Relaxed crystal structures

NaAlPo2 (I4/mcm), relaxed in HSEsol:
{"group": "I4/mcm", "cell": {"a": 8.357, "c": 6.955}, "sites": [["Na", "4a", 0, 0, 0.25], ["Al", "4b", 0, 0.5, 0.25], ["Po", "8h", 0.1778, 0.6778, 0]]}

AlSi3As (Cc), relaxed in HSEsol:
{"group": "Ia", "cell": {"a": 8.737, "b": 5.566, "c": 8.753, "beta": 90.2}, "sites": [["As", "4a", 0, 0.6102, 0], ["Al", "4a", 0.2041, 0.8747, 0.105], ["Si", "4a", 0.8013, 0.8615, 0.9021], ["Si", "4a", 0.9, 0.3896, 0.2116], ["Si", "4a", 0.0977, 0.3619, 0.8002]]}

AlBAs2 (I-42d), relaxed in HSEsol:
{"group": "I-42d", "cell": {"a": 5.274, "c": 10.076}, "sites": [["Al", "4a", 0, 0, 0], ["B", "4b", 0, 0, 0.5], ["As", "8d", 0.3046, 0.25, 0.125]]}

CuAlSi2As4 (I-4), relaxed in HSEsol:
{"group": "I-4", "cell": {"a": 5.526, "c": 10.832}, "sites": [["Cu", "2a", 0, 0, 0], ["Si", "2b", 0, 0, 0.5], ["Si", "2c", 0, 0.5, 0.25], ["Al", "2d", 0, 0.5, 0.75], ["As", "8g", 0.2427, 0.2581, 0.1206]]}

Al2BAs3 (Cmc21), relaxed in HSEsol:
{"group": "Cmc2_1", "cell": {"a": 11.364, "b": 6.537, "c": 6.166}, "sites": [["B", "4a", 0, 0.353, 0], ["Al", "8b", 0.1616, 0.8351, 1.0018], ["As", "4a", 0, 0.3643, 0.3447], ["As", "8b", 0.1477, 0.8052, 0.3952]]}

Al2BAs3 (Cc), relaxed in HSEsol:
{"group": "Cc", "cell": {"a": 6.539, "b": 11.438, "c": 6.452, "beta": 108.38}, "sites": [["B", "4a", 0, 0.0734, 0], ["Al", "4a", -0.0014, 0.4118, -0.0041], ["Al", "4a", -0.0018, 0.7545, -0.0035], ["As", "4a", 0.3356, 0.0822, 0.1015], ["As", "4a", 0.3951, 0.4328, 0.1513], ["As", "4a", 0.3843, 0.7245, 0.1049]]}

Al4BAs5 (I-4), relaxed in HSEsol:
{"group": "I-4", "cell": {"a": 8.625, "c": 5.488}, "sites": [["B", "2a", 0, 0, 0], ["Al", "8g", 0.3974, 0.2081, -0.0014], ["As", "8g", 0.1809, 0.0867, 0.2167], ["As", "2c", 0, 0.5, 0.25]]}
